Relaxed structures from a DFT study of Si on Al's site in Al2O3 (C2/m)

They can include metastable forms and reference structures, such as a clean host or a free molecule. Learned potentials proposed many of the starting structures, and made any amorphous part.

A periodic cell (Al75O114Si, charge +1), relaxed in HSE06:
190
Lattice="1.3653 11.6324 -5.4461 -10.4372 5.8162 -5.4461 3.1706 7.2702 10.8922" pbc="T T T"
Al -8.404 14.541 -9.281
Al -8.402 17.451 -9.28
O -8.02 11.635 -7.581
O -8.002 14.536 -7.574
O -8.004 17.448 -7.574
Al -5.223 13.081 -7.06
Al -5.199 15.985 -7.048
O -4.33 11.54 -6.795
O -4.275 14.516 -6.76
Al -8.346 10.18 -6.467
Al -8.33 13.089 -6.443
Al -2.432 14.534 -6.436
Al -8.322 15.996 -6.44
O -6.42 10.179 -5.943
O -0.58 11.629 -5.815
O -6.492 13.075 -5.806
O -6.493 15.99 -5.805
O -6.493 18.903 -5.806
O -8.452 8.751 -5.086
O -2.582 10.18 -5.092
O -8.455 11.607 -5.086
O -2.592 13.062 -5.091
O -8.479 14.532 -5.079
O -2.585 15.986 -5.074
Al -0.74 13.087 -4.452
Al -6.648 20.359 -4.453
Al -6.649 5.803 -4.444
Al -6.643 8.687 -4.434
Al -0.733 10.179 -4.444
Al -6.645 11.673 -4.433
Al -6.652 14.558 -4.443
Al -6.653 17.456 -4.445
O -4.804 8.721 -4.15
O -4.805 11.637 -4.15
O 1.102 10.18 -4.125
O 1.103 13.09 -4.131
O -4.81 14.545 -4.116
O -4.811 17.452 -4.112
Al -3.872 7.266 -3.83
Al -3.876 10.179 -3.837
Al -3.873 13.091 -3.832
Al -3.874 16 -3.823
O -6.924 10.179 -3.36
O -6.961 4.354 -3.311
O -6.961 7.26 -3.309
O -1.063 8.727 -3.321
O -1.056 11.633 -3.322
O -6.963 13.1 -3.308
O -1.066 14.535 -3.321
O -6.969 16.003 -3.31
O -6.972 18.911 -3.312
O -6.962 21.813 -3.317
O -3.486 4.352 -2.124
O -3.479 7.267 -2.126
O -3.48 10.177 -2.134
O -3.476 13.085 -2.129
O -3.471 16 -2.114
O -3.468 18.899 -2.114
Al -0.677 5.819 -1.614
Al -6.563 7.263 -1.598
Al -0.664 8.724 -1.611
Al -6.564 10.178 -1.628
Al -0.658 11.631 -1.612
Al -6.562 13.094 -1.599
Al -0.659 14.537 -1.617
Al -6.569 16 -1.605
Al -0.669 17.447 -1.6
Al -6.566 18.906 -1.608
Al -6.546 21.813 -1.614
O 0.261 4.364 -1.327
O -5.631 5.807 -1.314
O 0.269 7.267 -1.323
O -5.631 8.724 -1.332
O 0.276 10.176 -1.326
O -5.631 11.633 -1.333
O 0.276 13.086 -1.326
O -5.627 14.549 -1.313
O 0.269 15.994 -1.318
O -5.632 17.453 -1.31
O -5.621 20.354 -1.317
Al -3.793 5.812 -0.988
Al -3.789 8.722 -0.992
Al -3.789 11.629 -0.996
Al 2.116 13.087 -0.996
Al -3.789 14.537 -0.995
Al -3.797 17.45 -0.981
Al -3.784 20.362 -0.997
O -1.967 2.894 -0.37
O -1.963 5.81 -0.363
O -1.959 8.723 -0.369
O -7.854 10.18 -0.375
O -1.956 11.633 -0.37
O -7.861 13.089 -0.365
O -1.955 14.543 -0.368
O -1.953 17.448 -0.317
O -3.948 7.269 0.37
O -3.945 10.18 0.362
O 1.956 11.633 0.366
O -3.944 13.091 0.366
O 1.955 14.547 0.364
O -3.938 16.008 0.39
O -3.936 18.89 0.39
O -3.938 21.807 0.368
Al -2.118 4.361 0.997
Al -2.115 7.267 0.996
Al -2.113 10.176 0.992
Al -8.012 11.633 0.991
Al -2.112 13.077 0.99
Al -2.108 15.967 0.975
Al -2.108 18.927 0.977
O -0.273 4.359 1.314
O -0.269 7.263 1.315
O -6.172 8.724 1.326
O -0.273 10.178 1.318
O -6.173 11.634 1.32
O -0.275 13.089 1.317
O -6.184 14.537 1.32
O -0.284 16.003 1.332
O -6.19 17.451 1.321
O -0.285 18.893 1.335
O -6.178 20.363 1.318
Al 0.672 2.912 1.604
Al 0.666 5.811 1.603
Al -5.236 7.271 1.621
Al 0.659 8.722 1.609
Al -5.237 10.179 1.608
Al 0.66 11.633 1.607
Al -5.239 13.088 1.61
Al 0.658 14.543 1.603
Al -5.259 15.994 1.606
Al 0.672 17.448 1.604
Al -5.256 18.905 1.607
O -2.431 5.813 2.137
O -2.424 8.723 2.127
O -2.425 11.634 2.128
O -2.421 14.546 2.126
O -2.422 20.348 2.129
O -2.421 17.448 2.236
O 1.071 2.91 3.311
O 1.067 5.814 3.31
O 1.054 8.726 3.317
O -4.834 10.18 3.316
O 1.049 11.643 3.317
O -4.83 13.093 3.316
O 1.016 14.566 3.32
O -4.849 15.995 3.309
O 1.051 17.449 3.318
O 1.017 20.332 3.324
Al -2.023 8.727 3.831
Al -2.026 11.639 3.834
Al -2.051 14.545 3.829
Si -2.028 17.449 3.823
O -1.098 7.268 4.132
O -1.096 10.184 4.127
O -6.98 11.635 4.125
O -1.104 13.109 4.127
O -6.99 14.547 4.126
O -1.159 16.087 4.096
Al 0.751 4.362 4.447
Al 0.748 7.27 4.446
Al 0.743 10.182 4.448
Al -5.144 11.635 4.449
Al 0.739 13.093 4.45
Al -5.153 14.542 4.447
Al 0.784 16.007 4.461
Al 0.785 18.891 4.463
O -3.318 8.722 5.081
O 2.57 10.183 5.081
O -3.318 11.636 5.083
O 2.568 13.101 5.075
O -3.319 14.553 5.084
O 2.59 16.001 5.075
O 0.592 5.815 5.808
O 0.584 8.721 5.814
O 0.582 11.641 5.811
O -5.302 13.093 5.812
O 0.577 14.567 5.799
Al 2.412 8.723 6.441
Al -3.477 10.182 6.44
Al 2.407 11.633 6.44
Al 2.422 14.543 6.439
O -1.641 10.175 6.77
O -1.639 13.086 6.77
Al -0.71 8.72 7.053
Al -0.707 11.629 7.06
O 2.103 7.268 7.578
O 2.094 10.176 7.576
O 2.095 13.093 7.57
Al 2.523 7.27 9.279
Al 2.499 10.177 9.28

A periodic cell (Al75O114Si, charge -1), relaxed in HSE06:
190
Lattice="1.3653 11.6324 -5.4461 -10.4372 5.8162 -5.4461 3.1706 7.2702 10.8922" pbc="T T T"
Al -8.404 17.448 -9.277
O -8.168 11.633 -7.56
O -8.023 14.535 -7.57
O -8.015 17.448 -7.569
Al -5.31 12.835 -7.094
Al -5.188 15.889 -7.058
O -4.301 14.398 -6.786
Al -8.333 10.171 -6.425
Al -8.338 13.084 -6.42
Al -2.464 14.495 -6.442
Al -8.321 15.988 -6.435
O -0.535 11.627 -5.794
O -6.494 15.989 -5.813
O -6.488 18.894 -5.811
O -6.526 10.085 -5.73
O -6.543 13.13 -5.746
O -8.51 8.696 -5.071
O -2.528 10.15 -5.054
O -8.5 11.622 -5.059
O -2.537 13.094 -5.059
O -8.509 14.562 -5.069
O -2.592 15.985 -5.079
Al -6.646 5.814 -4.453
Al -6.658 14.524 -4.452
Al -6.649 17.438 -4.458
Al -6.644 20.352 -4.453
Al -6.655 8.716 -4.439
Al -0.729 10.162 -4.429
Al -6.668 11.623 -4.449
Al -0.74 13.098 -4.433
O -4.805 8.71 -4.117
O 1.107 10.172 -4.116
O -4.817 11.628 -4.136
O 1.092 13.083 -4.109
O -4.812 14.539 -4.117
O -4.813 17.449 -4.123
Al -3.875 10.174 -3.868
Al -3.873 13.081 -3.863
Al -3.877 7.263 -3.828
Al -3.882 15.99 -3.836
O -6.954 4.359 -3.324
O -6.96 7.256 -3.31
O -1.048 8.714 -3.302
O -6.978 10.17 -3.288
O -1.046 11.63 -3.309
O -6.981 13.078 -3.294
O -1.053 14.55 -3.305
O -6.965 15.992 -3.317
O -6.968 18.901 -3.317
O -6.948 21.802 -3.321
O -3.493 4.335 -2.12
O -3.484 7.249 -2.122
O -3.487 10.17 -2.145
O -3.483 13.081 -2.143
O -3.481 15.992 -2.133
O -3.486 18.901 -2.131
Al -0.647 5.814 -1.611
Al -6.555 7.223 -1.606
Al -0.664 8.73 -1.599
Al -6.556 10.159 -1.599
Al -0.657 11.638 -1.605
Al -6.561 13.076 -1.604
Al -0.646 14.551 -1.609
Al -6.562 15.991 -1.614
Al -0.655 17.465 -1.622
Al -6.56 18.902 -1.611
Al -6.573 21.807 -1.608
O 0.25 4.342 -1.303
O -5.638 5.754 -1.319
O 0.251 7.282 -1.285
O -5.631 8.694 -1.315
O 0.271 10.184 -1.313
O -5.626 11.621 -1.312
O 0.277 13.092 -1.313
O -5.631 14.536 -1.32
O 0.28 16.009 -1.324
O -5.629 17.446 -1.326
O -5.625 20.355 -1.33
Al -3.798 5.789 -0.991
Al -3.792 8.715 -1.004
Al -3.787 11.627 -1.011
Al 2.119 13.085 -0.991
Al -3.792 14.537 -1.006
Al -3.783 17.446 -0.993
Al -3.781 20.361 -1.001
O -1.961 5.81 -0.373
O -1.968 8.728 -0.368
O -7.855 10.176 -0.362
O -1.96 11.634 -0.371
O -7.857 13.092 -0.366
O -1.951 14.536 -0.379
O -1.953 17.45 -0.398
O -1.957 2.911 -0.349
O -3.945 21.822 0.343
O -3.95 7.263 0.366
O -3.948 10.18 0.36
O 1.956 11.634 0.371
O -3.943 13.09 0.361
O 1.966 14.534 0.371
O -3.942 15.988 0.354
O -3.945 18.892 0.372
Al -2.118 4.357 0.984
Al -2.12 7.269 0.987
Al -2.123 10.185 0.994
Al -8.015 11.631 0.996
Al -2.115 13.09 0.999
Al -2.08 15.966 0.954
Al -2.111 18.914 0.994
O -0.282 4.366 1.338
O -0.285 7.273 1.335
O -6.171 8.722 1.317
O -0.285 10.188 1.324
O -6.172 11.636 1.315
O -0.27 13.09 1.316
O -6.171 14.545 1.313
O -0.241 15.987 1.291
O -6.174 17.444 1.298
O -0.257 18.904 1.321
O -6.169 20.365 1.303
Al 0.652 2.91 1.619
Al 0.651 5.819 1.623
Al -5.241 7.267 1.611
Al 0.646 8.731 1.615
Al -5.242 10.18 1.605
Al 0.659 11.636 1.61
Al -5.238 13.091 1.606
Al 0.671 14.54 1.612
Al -5.232 15.997 1.605
Al 0.67 17.446 1.622
Al -5.253 18.904 1.613
Al -5.219 21.805 1.609
O -2.43 5.818 2.121
O -2.428 8.731 2.121
O -2.427 11.646 2.128
O -2.413 14.547 2.117
O -2.336 17.373 2.066
O -2.408 20.406 2.05
O 1.055 2.911 3.325
O 1.055 5.826 3.327
O 1.048 8.743 3.32
O -4.838 10.182 3.305
O 1.038 11.664 3.32
O -4.851 13.089 3.315
O 1.001 14.589 3.331
O -4.845 15.996 3.314
O 1.191 17.427 3.296
O 1.174 20.367 3.303
Al -2.019 8.752 3.825
Al -2.02 11.697 3.834
Al -2.042 14.685 3.831
Si -2.168 17.792 3.752
O -1.089 7.29 4.118
O -1.097 10.221 4.114
O -6.989 11.622 4.118
O -1.118 13.181 4.123
O -6.995 14.545 4.119
O -1.215 16.244 4.079
O -0.82 18.843 4.159
Al -5.151 11.63 4.448
Al 0.901 18.897 4.434
Al 0.752 4.37 4.457
Al 0.748 7.283 4.457
Al 0.741 10.199 4.453
Al 0.723 13.125 4.457
Al -5.155 14.547 4.459
Al 0.705 16.061 4.452
O -3.321 8.728 5.042
O 2.574 10.19 5.069
O -3.317 11.645 5.073
O 2.57 13.103 5.068
O -3.327 14.54 5.083
O 2.588 15.983 5.092
O 0.598 5.821 5.814
O 0.594 8.732 5.81
O 0.589 11.653 5.811
O -5.313 13.082 5.811
O 0.57 14.564 5.807
Al 2.424 8.731 6.437
Al -3.46 10.192 6.421
Al 2.424 11.641 6.433
Al 2.426 14.554 6.429
O -1.616 10.179 6.749
O -1.634 13.078 6.771
Al -0.694 8.726 7.07
Al -0.698 11.628 7.063
O 2.13 7.273 7.569
O 2.116 10.188 7.564
O 2.118 13.094 7.571
Al 2.538 7.267 9.271
Al 2.484 10.171 9.281

A periodic cell (Al75O114Si, charge +1), relaxed in DD-r2SCAN (33.2% exact exchange):
190
Lattice="1.3586 11.5454 -5.41 -10.3475 5.7727 -5.41 3.1359 7.2159 10.82" pbc="T T T"
Al -8.325 14.432 -9.219
Al -8.323 17.32 -9.218
O -7.943 11.548 -7.532
O -7.926 14.427 -7.524
O -7.928 17.317 -7.525
Al -5.176 12.984 -7.013
Al -5.153 15.866 -7.002
O -4.287 11.454 -6.751
O -4.233 14.409 -6.717
Al -8.27 10.103 -6.423
Al -8.255 12.991 -6.401
Al -2.405 14.426 -6.393
Al -8.248 15.876 -6.397
O -6.361 10.102 -5.901
O -0.57 11.541 -5.775
O -6.432 12.977 -5.766
O -6.433 15.87 -5.765
O -6.434 18.762 -5.766
O -8.38 8.685 -5.055
O -2.559 10.103 -5.06
O -8.383 11.52 -5.054
O -2.568 12.964 -5.06
O -8.407 14.423 -5.048
O -2.561 15.866 -5.043
Al -6.591 5.76 -4.415
Al -6.585 8.622 -4.406
Al -0.725 10.103 -4.416
Al -6.588 11.584 -4.405
Al -0.732 12.988 -4.424
Al -6.595 14.448 -4.415
Al -6.596 17.324 -4.417
Al -6.591 20.206 -4.424
O -4.762 8.656 -4.121
O 1.094 10.103 -4.096
O -4.763 11.549 -4.121
O 1.097 12.992 -4.102
O -4.767 14.435 -4.087
O -4.769 17.321 -4.083
Al -3.834 7.212 -3.805
Al -3.837 10.102 -3.81
Al -3.835 12.993 -3.807
Al -3.836 15.879 -3.798
O -6.905 4.322 -3.289
O -6.905 7.205 -3.287
O -1.057 8.661 -3.299
O -6.869 10.103 -3.337
O -1.05 11.545 -3.299
O -6.907 13.001 -3.286
O -1.059 14.425 -3.299
O -6.913 15.882 -3.288
O -6.916 18.768 -3.29
O -6.907 21.649 -3.295
O -3.45 4.32 -2.111
O -3.444 7.213 -2.113
O -3.445 10.1 -2.12
O -3.441 12.987 -2.115
O -3.436 15.88 -2.1
O -3.433 18.757 -2.101
Al -0.673 5.775 -1.604
Al -6.51 7.209 -1.588
Al -0.66 8.658 -1.601
Al -6.512 10.102 -1.617
Al -0.655 11.543 -1.602
Al -6.51 12.995 -1.589
Al -0.656 14.428 -1.606
Al -6.517 15.88 -1.595
Al -0.665 17.316 -1.59
Al -6.514 18.764 -1.598
Al -6.495 21.649 -1.603
O 0.261 4.33 -1.321
O -5.583 5.764 -1.307
O 0.27 7.211 -1.316
O -5.583 8.659 -1.325
O 0.276 10.099 -1.319
O -5.582 11.546 -1.326
O 0.276 12.988 -1.319
O -5.579 14.44 -1.307
O 0.269 15.873 -1.311
O -5.584 17.322 -1.303
O -5.573 20.202 -1.31
Al -3.76 5.768 -0.982
Al -3.756 8.657 -0.985
Al -3.755 11.542 -0.988
Al 2.101 12.988 -0.989
Al -3.756 14.428 -0.988
Al -3.763 17.319 -0.975
Al -3.751 20.209 -0.99
O -1.949 2.872 -0.366
O -1.946 5.767 -0.359
O -1.941 8.657 -0.364
O -7.788 10.103 -0.37
O -1.939 11.545 -0.365
O -7.795 12.99 -0.36
O -1.938 14.433 -0.363
O -1.936 17.317 -0.313
O -3.917 7.214 0.365
O -3.914 10.103 0.358
O 1.939 11.545 0.361
O -3.913 12.993 0.361
O 1.937 14.437 0.359
O -3.907 15.887 0.386
O -3.905 18.748 0.386
O -3.907 21.643 0.363
Al -2.102 4.328 0.99
Al -2.099 7.212 0.989
Al -2.097 10.099 0.985
Al -7.948 11.545 0.984
Al -2.097 12.978 0.983
Al -2.093 15.848 0.969
Al -2.092 18.784 0.971
O -0.272 4.325 1.306
O -0.269 7.208 1.308
O -6.124 8.658 1.319
O -0.273 10.101 1.311
O -6.124 11.547 1.313
O -0.274 12.99 1.31
O -6.135 14.428 1.313
O -0.283 15.882 1.325
O -6.142 17.32 1.314
O -0.284 18.751 1.328
O -6.13 20.21 1.311
Al 0.668 2.889 1.593
Al 0.662 5.767 1.592
Al -5.191 7.216 1.61
Al 0.655 8.657 1.598
Al -5.193 10.103 1.598
Al 0.657 11.545 1.596
Al -5.194 12.989 1.599
Al 0.655 14.434 1.592
Al -5.215 15.874 1.595
Al 0.669 17.317 1.593
Al -5.212 18.763 1.596
O -2.417 5.769 2.123
O -2.41 8.657 2.113
O -2.411 11.546 2.115
O -2.406 14.437 2.113
O -2.407 20.195 2.116
O -2.405 17.317 2.223
O 1.064 2.888 3.288
O 1.06 5.769 3.287
O 1.047 8.659 3.294
O -4.792 10.103 3.294
O 1.043 11.554 3.294
O -4.788 12.994 3.293
O 1.01 14.456 3.297
O -4.806 15.875 3.287
O 1.042 17.318 3.296
O 1.011 20.18 3.301
Al -2.013 8.661 3.806
Al -2.015 11.55 3.809
Al -2.038 14.434 3.804
Si -2.015 17.318 3.798
O -1.091 7.213 4.103
O -1.089 10.106 4.097
O -6.926 11.547 4.095
O -1.096 13.008 4.098
O -6.935 14.437 4.096
O -1.151 15.965 4.068
Al 0.742 4.328 4.418
Al 0.739 7.215 4.416
Al 0.735 10.104 4.419
Al -5.104 11.547 4.42
Al 0.732 12.993 4.42
Al -5.113 14.432 4.418
Al 0.773 15.886 4.431
Al 0.773 18.75 4.433
O 2.546 10.106 5.049
O 2.544 13.003 5.043
O 2.565 15.881 5.043
O -3.294 8.656 5.05
O -3.294 11.548 5.051
O -3.294 14.444 5.052
O 0.582 5.771 5.766
O 0.573 8.655 5.772
O 0.572 11.553 5.77
O -5.265 12.995 5.772
O 0.566 14.457 5.758
Al 2.386 8.656 6.397
Al -3.455 10.105 6.397
Al 2.381 11.546 6.396
Al 2.395 14.434 6.395
O -1.634 10.098 6.726
O -1.632 12.988 6.727
Al -0.706 8.654 7.006
Al -0.703 11.542 7.013
O 2.075 7.213 7.528
O 2.066 10.099 7.525
O 2.067 12.994 7.52
Al 2.492 7.216 9.217
Al 2.468 10.1 9.218

A periodic cell (Al75O114Si, charge -1), relaxed in DD-r2SCAN (33.2% exact exchange):
190
Lattice="1.3586 11.5454 -5.41 -10.3475 5.7727 -5.41 3.1359 7.2159 10.82" pbc="T T T"
Al -8.323 17.317 -9.215
O -8.103 11.546 -7.51
O -7.947 14.426 -7.519
O -7.938 17.317 -7.519
Al -5.266 12.735 -7.047
Al -5.144 15.767 -7.011
O -4.26 14.288 -6.741
Al -8.261 10.094 -6.384
Al -8.264 12.987 -6.377
Al -2.437 14.385 -6.398
Al -8.247 15.868 -6.392
O -0.522 11.54 -5.753
O -6.435 15.869 -5.771
O -6.428 18.752 -5.77
O -6.456 10.006 -5.705
O -6.485 13.035 -5.704
O -8.433 8.634 -5.04
O -2.502 10.075 -5.022
O -8.424 11.531 -5.027
O -2.513 12.993 -5.027
O -8.437 14.453 -5.037
O -2.567 15.863 -5.046
Al -6.588 5.77 -4.424
Al -6.595 8.649 -4.414
Al -0.718 10.086 -4.4
Al -6.609 11.539 -4.422
Al -0.729 12.999 -4.403
Al -6.601 14.417 -4.422
Al -6.592 17.307 -4.429
Al -6.586 20.199 -4.424
O -4.762 8.644 -4.087
O 1.102 10.096 -4.086
O -4.775 11.541 -4.108
O 1.088 12.986 -4.08
O -4.77 14.43 -4.086
O -4.77 17.317 -4.092
Al -3.838 7.208 -3.802
Al -3.836 10.098 -3.842
Al -3.836 12.982 -3.837
Al -3.844 15.87 -3.809
O -6.899 4.326 -3.301
O -6.903 7.202 -3.289
O -1.041 8.649 -3.279
O -6.918 10.094 -3.272
O -1.037 11.543 -3.286
O -6.926 12.981 -3.271
O -1.045 14.439 -3.282
O -6.91 15.873 -3.294
O -6.912 18.759 -3.294
O -6.891 21.637 -3.299
O -3.458 4.301 -2.105
O -3.449 7.194 -2.108
O -3.452 10.093 -2.131
O -3.448 12.982 -2.13
O -3.444 15.872 -2.118
O -3.45 18.758 -2.115
Al -0.684 2.877 -1.6
Al -0.643 5.77 -1.599
Al -6.503 7.167 -1.596
Al -0.66 8.665 -1.587
Al -6.504 10.082 -1.593
Al -0.652 11.551 -1.593
Al -6.508 12.977 -1.593
Al -0.642 14.441 -1.597
Al -6.51 15.87 -1.602
Al -0.652 17.333 -1.608
Al -6.508 18.759 -1.6
Al -6.52 21.643 -1.597
O 0.248 4.307 -1.293
O -5.59 5.709 -1.312
O 0.249 7.228 -1.275
O -5.583 8.628 -1.31
O 0.271 10.108 -1.305
O -5.578 11.533 -1.307
O 0.278 12.994 -1.306
O -5.582 14.426 -1.313
O 0.28 15.888 -1.316
O -5.58 17.315 -1.318
O -5.576 20.202 -1.323
Al -3.765 5.745 -0.983
Al -3.759 8.649 -0.996
Al -3.753 11.54 -1.004
Al 2.105 12.987 -0.984
Al -3.757 14.427 -0.998
Al -3.75 17.315 -0.984
Al -3.747 20.208 -0.992
O -1.943 5.765 -0.366
O -1.951 8.662 -0.363
O -7.788 10.099 -0.359
O -1.942 11.546 -0.366
O -7.792 12.993 -0.361
O -1.933 14.426 -0.373
O -1.936 17.318 -0.387
O -1.94 2.888 -0.344
O -3.913 21.658 0.339
O -3.919 7.207 0.362
O -3.917 10.103 0.356
O 1.939 11.547 0.366
O -3.912 12.991 0.356
O 1.949 14.425 0.366
O -3.91 15.867 0.351
O -3.914 18.75 0.372
Al -2.102 4.324 0.979
Al -2.104 7.213 0.982
Al -2.107 10.107 0.987
Al -7.95 11.544 0.989
Al -2.099 12.991 0.992
Al -2.065 15.846 0.952
Al -2.098 18.771 0.995
O -0.28 4.332 1.332
O -0.284 7.217 1.329
O -6.122 8.656 1.31
O -0.285 10.11 1.318
O -6.123 11.548 1.308
O -0.269 12.991 1.309
O -6.123 14.435 1.306
O -0.241 15.866 1.285
O -6.127 17.312 1.291
O -0.258 18.761 1.317
O -6.12 20.213 1.295
Al 0.652 2.889 1.608
Al 0.65 5.774 1.613
Al -5.195 7.212 1.602
Al 0.642 8.665 1.606
Al -5.197 10.103 1.594
Al 0.656 11.547 1.599
Al -5.193 12.992 1.595
Al 0.668 14.43 1.602
Al -5.188 15.877 1.594
Al 0.666 17.314 1.613
Al -5.211 18.762 1.602
Al -5.173 21.642 1.599
O -2.393 20.258 2.036
O -2.417 5.773 2.11
O -2.414 8.664 2.108
O -2.413 11.557 2.114
O -2.399 14.436 2.105
O -2.325 17.238 2.063
O 1.05 2.889 3.303
O 1.049 5.781 3.305
O 1.041 8.676 3.299
O -4.796 10.105 3.283
O 1.032 11.575 3.298
O -4.809 12.991 3.292
O 0.997 14.478 3.309
O -4.805 15.875 3.291
O 1.184 17.296 3.275
O 1.164 20.212 3.283
Si -2.157 17.661 3.733
Al -2.008 8.686 3.801
Al -2.009 11.609 3.808
Al -2.028 14.574 3.806
O -1.083 7.234 4.091
O -1.09 10.143 4.086
O -6.933 11.534 4.088
O -1.11 13.081 4.094
O -6.939 14.435 4.091
O -1.204 16.12 4.053
O -0.816 18.695 4.134
Al 0.744 4.336 4.428
Al 0.739 7.227 4.429
Al 0.732 10.121 4.424
Al -5.111 11.543 4.419
Al 0.716 13.025 4.428
Al -5.114 14.437 4.429
Al 0.695 15.94 4.423
Al 0.891 18.754 4.409
O -3.296 8.662 5.011
O 2.55 10.112 5.038
O -3.292 11.557 5.041
O 2.546 13.004 5.037
O -3.302 14.43 5.051
O 2.565 15.863 5.061
O 0.588 5.776 5.775
O 0.583 8.665 5.771
O 0.579 11.565 5.771
O -5.274 12.985 5.77
O 0.561 14.454 5.767
Al 2.398 8.664 6.394
Al -3.437 10.116 6.377
Al 2.397 11.553 6.391
Al 2.399 14.445 6.386
O -1.608 10.103 6.706
O -1.626 12.98 6.728
Al -0.692 8.659 7.025
Al -0.695 11.541 7.017
O 2.103 7.218 7.52
O 2.088 10.111 7.515
O 2.091 12.996 7.522
Al 2.507 7.211 9.211

A periodic cell (Al75O114Si, charge +1), relaxed in r2SCAN:
190
Lattice="1.3651 11.64 -5.4524 -10.4439 5.82 -5.4524 3.1743 7.275 10.9047" pbc="T T T"
Al -8.409 14.55 -9.292
Al -8.407 17.462 -9.291
O -8.021 11.642 -7.592
O -8.004 14.546 -7.584
O -8.006 17.459 -7.584
Al -5.228 13.09 -7.068
Al -5.204 15.996 -7.056
O -4.331 11.548 -6.803
O -4.277 14.526 -6.769
Al -8.35 10.186 -6.475
Al -8.335 13.097 -6.453
Al -2.433 14.543 -6.445
Al -8.327 16.006 -6.449
O -6.424 10.185 -5.947
O -0.581 11.636 -5.821
O -6.495 13.083 -5.811
O -6.496 16 -5.81
O -6.497 18.915 -5.811
O -8.458 8.756 -5.094
O -2.585 10.186 -5.1
O -8.461 11.614 -5.093
O -2.594 13.07 -5.099
O -8.485 14.541 -5.087
O -2.588 15.996 -5.082
Al -0.742 13.095 -4.456
Al -6.653 20.372 -4.457
Al -6.654 5.807 -4.448
Al -6.648 8.693 -4.438
Al -0.735 10.185 -4.448
Al -6.65 11.68 -4.437
Al -6.657 14.567 -4.447
Al -6.658 17.466 -4.449
O -4.808 8.727 -4.154
O -4.809 11.644 -4.154
O 1.1 10.186 -4.128
O 1.102 13.098 -4.135
O -4.814 14.554 -4.12
O -4.816 17.463 -4.116
Al -3.873 7.271 -3.835
Al -3.876 10.185 -3.841
Al -3.874 13.1 -3.837
Al -3.875 16.01 -3.828
O -6.932 10.186 -3.362
O -6.969 4.357 -3.313
O -6.969 7.264 -3.311
O -1.068 8.732 -3.324
O -1.061 11.64 -3.324
O -6.971 13.108 -3.311
O -1.07 14.544 -3.324
O -6.977 16.012 -3.313
O -6.98 18.922 -3.315
O -6.97 21.827 -3.32
O -3.483 4.355 -2.128
O -3.477 7.272 -2.13
O -3.478 10.183 -2.138
O -3.474 13.093 -2.132
O -3.469 16.01 -2.118
O -3.466 18.91 -2.119
Al -0.678 5.822 -1.615
Al -6.568 7.268 -1.6
Al -0.666 8.729 -1.613
Al -6.569 10.185 -1.629
Al -0.66 11.638 -1.614
Al -6.567 13.102 -1.601
Al -0.661 14.546 -1.618
Al -6.574 16.01 -1.607
Al -0.671 17.458 -1.602
Al -6.571 18.918 -1.61
Al -6.552 21.826 -1.616
O 0.262 4.366 -1.33
O -5.633 5.811 -1.317
O 0.271 7.271 -1.326
O -5.633 8.729 -1.335
O 0.277 10.182 -1.329
O -5.632 11.641 -1.336
O 0.278 13.094 -1.329
O -5.629 14.558 -1.316
O 0.271 16.004 -1.321
O -5.634 17.464 -1.313
O -5.623 20.367 -1.32
Al -3.794 5.815 -0.991
Al -3.791 8.728 -0.994
Al -3.79 11.636 -0.998
Al 2.118 13.095 -0.999
Al -3.79 14.546 -0.998
Al -3.798 17.461 -0.984
Al -3.785 20.375 -1
O -1.967 2.896 -0.369
O -1.964 5.814 -0.362
O -1.959 8.728 -0.367
O -7.857 10.186 -0.374
O -1.957 11.64 -0.369
O -7.865 13.097 -0.364
O -1.956 14.552 -0.367
O -1.953 17.458 -0.316
O -3.95 7.273 0.368
O -3.947 10.186 0.361
O 1.957 11.64 0.364
O -3.946 13.099 0.364
O 1.956 14.555 0.362
O -3.94 16.018 0.389
O -3.938 18.902 0.389
O -3.94 21.821 0.366
Al -2.12 4.364 1
Al -2.117 7.271 0.999
Al -2.114 10.182 0.995
Al -8.017 11.64 0.993
Al -2.114 13.085 0.992
Al -2.11 15.978 0.978
Al -2.109 18.939 0.979
O -0.273 4.361 1.316
O -0.27 7.268 1.318
O -6.176 8.729 1.328
O -0.274 10.184 1.32
O -6.177 11.641 1.323
O -0.275 13.097 1.32
O -6.188 14.546 1.323
O -0.285 16.013 1.335
O -6.194 17.462 1.323
O -0.285 18.905 1.337
O -6.182 20.376 1.32
Al 0.674 2.913 1.605
Al 0.668 5.814 1.604
Al -5.237 7.275 1.622
Al 0.661 8.728 1.61
Al -5.238 10.185 1.609
Al 0.663 11.64 1.608
Al -5.24 13.096 1.611
Al 0.66 14.552 1.604
Al -5.26 16.004 1.607
Al 0.675 17.459 1.605
Al -5.257 18.917 1.608
O -2.435 5.816 2.141
O -2.429 8.728 2.131
O -2.429 11.641 2.132
O -2.425 14.555 2.13
O -2.426 20.361 2.133
O -2.424 17.459 2.239
O 1.076 2.912 3.313
O 1.072 5.817 3.312
O 1.059 8.731 3.319
O -4.832 10.186 3.318
O 1.054 11.649 3.319
O -4.828 13.101 3.318
O 1.022 14.575 3.322
O -4.846 16.005 3.311
O 1.056 17.46 3.32
O 1.023 20.345 3.326
Al -2.025 8.732 3.836
Al -2.027 11.645 3.839
Al -2.052 14.553 3.834
Si -2.028 17.459 3.828
O -1.096 7.272 4.135
O -1.094 10.189 4.13
O -6.982 11.642 4.128
O -1.102 13.116 4.131
O -6.991 14.556 4.129
O -1.156 16.096 4.1
Al 0.75 7.274 4.449
Al 0.753 4.364 4.451
Al 0.746 10.188 4.452
Al -5.145 11.642 4.452
Al 0.742 13.1 4.453
Al -5.154 14.551 4.451
Al 0.786 16.017 4.464
Al 0.786 18.903 4.466
O -3.318 8.727 5.089
O 2.573 10.189 5.088
O -3.318 11.643 5.09
O 2.571 13.109 5.082
O -3.319 14.562 5.091
O 2.592 16.011 5.082
O 0.594 5.818 5.812
O 0.585 8.726 5.818
O 0.584 11.648 5.816
O -5.304 13.101 5.817
O 0.578 14.575 5.803
Al 2.414 8.728 6.449
Al -3.478 10.188 6.449
Al 2.409 11.64 6.448
Al 2.423 14.552 6.447
O -1.642 10.181 6.778
O -1.64 13.094 6.779
Al -0.707 8.725 7.061
Al -0.704 11.636 7.068
O 2.102 7.273 7.588
O 2.093 10.182 7.585
O 2.094 13.101 7.58
Al 2.525 7.275 9.29
Al 2.501 10.183 9.291
